Relaxed surfaces of LiSiTiN3 (Cc)

Miller indices refer to the conventional cell with roughly a = 9.6 Å, b = 5.5 Å, c = 5.0 Å, beta = 90.3°. A slab's termination, or an adsorbate's site, needn't be the most stable one. Unless it was free, the lattice is the bulk crystal's, which may come from another functional.

A (010) slab with C added as an adsorbate (1 C, 6 Li, 18 N, 6 Si and 6 Ti atoms), relaxed in RPBE with the first 18 atoms held:
37
Lattice="4.968 0 0 -0.0737 9.7308 0 0 0 21.789" pbc="T T F"
N 1.721 7.934 6.173
Ti -0.003 1.632 6.341
N 1.778 1.902 6.33
Li -0.014 4.87 6.601
N 2.02 4.786 6.679
Si 0.173 8.152 6.712
N 4.448 9.661 6.968
Li 2.395 9.722 7.097
Ti 2.406 6.507 7.219
Si 2.398 3.236 7.301
N 4.37 6.737 7.326
N 4.188 3.024 7.485
N 1.708 3.039 8.937
Si 4.921 3.224 9.122
Ti 4.896 6.455 9.237
N 1.859 6.729 9.168
Li 4.814 9.715 9.246
N 1.992 9.615 9.476
N 4.518 4.75 9.829
Ti 2.435 1.591 10.087
N 4.382 1.882 10.143
Li 2.372 4.802 10.066
Si 2.391 8.089 10.163
N 4.149 7.899 10.348
N 1.65 7.852 11.798
Li 4.801 5.004 11.91
N 1.976 1.758 11.991
Si 4.833 8.068 11.987
Ti 4.854 1.6 12.074
N 2.01 4.737 12.276
N 4.482 9.613 12.638
Li 2.407 9.655 12.672
Ti 2.404 6.434 12.928
N 4.193 6.72 12.922
Si 2.059 3.181 12.955
N 3.974 2.928 13.385
C 0.23 3.158 13.673

A (010) slab with C added as an adsorbate (1 C, 6 Li, 18 N, 6 Si and 6 Ti atoms), relaxed in RPBE with the first 18 atoms held:
37
Lattice="4.968 0 0 -0.0737 9.7308 0 0 0 21.789" pbc="T T F"
N 1.721 7.934 6.173
Ti -0.003 1.632 6.341
N 1.778 1.902 6.33
Li -0.014 4.87 6.601
N 2.02 4.786 6.679
Si 0.173 8.152 6.712
N 4.448 9.661 6.968
Li 2.395 9.722 7.097
Ti 2.406 6.507 7.219
Si 2.398 3.236 7.301
N 4.37 6.737 7.326
N 4.188 3.024 7.485
N 1.708 3.039 8.937
Si 4.921 3.224 9.122
Ti 4.896 6.455 9.237
N 1.859 6.729 9.168
Li 4.814 9.715 9.246
N 1.992 9.615 9.476
N 4.53 4.745 9.842
Li 2.398 4.825 10.004
Ti 2.449 1.586 10.063
N 4.378 1.85 10.099
Si 2.388 8.088 10.175
N 4.145 7.897 10.337
N 1.633 7.907 11.801
Ti 4.921 1.588 12.042
N 1.911 1.804 11.997
Si 4.825 8.097 11.977
Li 4.684 4.841 12.086
N 2.169 4.8 12.217
N 4.403 9.623 12.615
Li 2.407 9.698 12.691
Si 2.65 3.088 12.853
N 4.218 6.759 12.947
Ti 2.434 6.596 13.046
N 4.295 3.027 13.057
C 1.91 4.632 13.535

A (010) slab with C added as an adsorbate (1 C, 6 Li, 18 N, 6 Si and 6 Ti atoms), relaxed in RPBE with the first 18 atoms held:
37
Lattice="4.968 0 0 -0.0737 9.7308 0 0 0 21.789" pbc="T T F"
N 1.721 7.934 6.173
Ti -0.003 1.632 6.341
N 1.778 1.902 6.33
Li -0.014 4.87 6.601
N 2.02 4.786 6.679
Si 0.173 8.152 6.712
N 4.448 9.661 6.968
Li 2.395 9.722 7.097
Ti 2.406 6.507 7.219
Si 2.398 3.236 7.301
N 4.37 6.737 7.326
N 4.188 3.024 7.485
N 1.708 3.039 8.937
Si 4.921 3.224 9.122
Ti 4.896 6.455 9.237
N 1.859 6.729 9.168
Li 4.814 9.715 9.246
N 1.992 9.615 9.476
N 4.511 4.746 9.826
Ti 2.429 1.597 10.084
N 4.376 1.872 10.139
Li 2.36 4.814 10.11
Si 2.396 8.085 10.167
N 4.158 7.91 10.323
N 1.669 7.869 11.802
Ti 4.948 1.518 12.003
N 1.947 1.831 12.019
Li 4.803 4.968 11.96
Si 4.854 8.042 11.957
N 1.953 4.787 12.256
N 4.469 9.594 12.59
Li 2.422 9.678 12.691
N 4.213 6.718 12.885
Ti 2.425 6.44 12.954
Si 2.011 3.278 13.065
N 4.73 2.989 13.381
C 3.88 3.63 14.047

A (010) slab with C added as an adsorbate (1 C, 6 Li, 18 N, 6 Si and 6 Ti atoms), relaxed in RPBE with the first 18 atoms held:
37
Lattice="4.968 0 0 -0.0737 9.7308 0 0 0 21.789" pbc="T T F"
N 1.721 7.934 6.173
Ti -0.003 1.632 6.341
N 1.778 1.902 6.33
Li -0.014 4.87 6.601
N 2.02 4.786 6.679
Si 0.173 8.152 6.712
N 4.448 9.661 6.968
Li 2.395 9.722 7.097
Ti 2.406 6.507 7.219
Si 2.398 3.236 7.301
N 4.37 6.737 7.326
N 4.188 3.024 7.485
N 1.708 3.039 8.937
Si 4.921 3.224 9.122
Ti 4.896 6.455 9.237
N 1.859 6.729 9.168
Li 4.814 9.715 9.246
N 1.992 9.615 9.476
N 4.512 4.761 9.808
Li 2.355 4.857 10.036
Ti 2.474 1.602 10.064
N 4.376 1.878 10.14
Si 2.38 8.096 10.158
N 4.139 7.919 10.356
N 1.639 7.874 11.788
Si 4.835 7.938 11.949
N 1.95 1.989 11.963
Ti -0.006 1.836 12.213
Li 4.891 4.931 12.253
N 1.936 4.879 12.364
Si 2.673 3.399 12.606
N 4.477 9.565 12.642
Li 2.435 0.131 12.936
Ti 2.377 6.559 13.034
N 4.181 6.75 12.998
N 4.213 3.229 13.195
C 0.419 0.23 13.55

A (010) slab with C added as an adsorbate (1 C, 6 Li, 18 N, 6 Si and 6 Ti atoms), relaxed in RPBE with the first 18 atoms held:
37
Lattice="4.968 0 0 -0.0737 9.7308 0 0 0 21.789" pbc="T T F"
N 1.721 7.934 6.173
Ti -0.003 1.632 6.341
N 1.778 1.902 6.33
Li -0.014 4.87 6.601
N 2.02 4.786 6.679
Si 0.173 8.152 6.712
N 4.448 9.661 6.968
Li 2.395 9.722 7.097
Ti 2.406 6.507 7.219
Si 2.398 3.236 7.301
N 4.37 6.737 7.326
N 4.188 3.024 7.485
N 1.708 3.039 8.937
Si 4.921 3.224 9.122
Ti 4.896 6.455 9.237
N 1.859 6.729 9.168
Li 4.814 9.715 9.246
N 1.992 9.615 9.476
N 4.504 4.749 9.806
Ti 2.423 1.588 10.068
N 4.359 1.866 10.112
Li 2.35 4.873 10.059
Si 2.402 8.092 10.193
N 4.142 7.826 10.45
N 1.676 8.001 11.784
Li 4.82 4.678 11.911
N 1.846 1.892 11.967
Si -0.04 8.234 11.983
Ti 4.856 1.684 12.07
N 1.856 4.833 12.236
Si 2.561 3.346 12.569
N 4.38 9.699 12.63
Li 2.471 0.012 12.783
N 4.136 3.139 13.037
Ti 1.741 6.488 13.126
C 4.697 6.88 13.606
N 3.504 6.712 13.939

A (010) slab (6 Li, 18 N, 6 Si and 6 Ti atoms), relaxed in RPBE with the first 18 atoms held:
36
Lattice="4.968 0 0 -0.0737 9.7308 0 0 0 21.789" pbc="T T F"
N 1.721 7.934 6.173
Ti -0.003 1.632 6.341
N 1.778 1.902 6.33
Li -0.014 4.87 6.601
N 2.02 4.786 6.679
Si 0.173 8.152 6.712
N 4.448 9.661 6.968
Li 2.395 9.722 7.097
Ti 2.406 6.507 7.219
Si 2.398 3.236 7.301
N 4.37 6.737 7.326
N 4.188 3.024 7.485
N 1.708 3.039 8.937
Si 4.921 3.224 9.122
Ti 4.896 6.455 9.237
N 1.859 6.729 9.168
Li 4.814 9.715 9.246
N 1.992 9.615 9.476
N 4.511 4.75 9.809
Li 2.369 4.851 10.029
Ti 2.45 1.589 10.052
N 4.381 1.863 10.119
Si 2.401 8.089 10.167
N 4.156 7.904 10.352
N 1.67 7.89 11.805
N 1.925 1.872 11.965
Si 4.848 8.104 11.988
Ti 4.929 1.644 12.067
Li 4.927 4.861 12.215
N 2.007 4.795 12.335
Si 2.697 3.283 12.586
N 4.468 9.654 12.608
Li 2.507 0.005 12.688
Ti 2.448 6.501 12.952
N 4.227 6.772 12.964
N 4.247 3.066 13.121
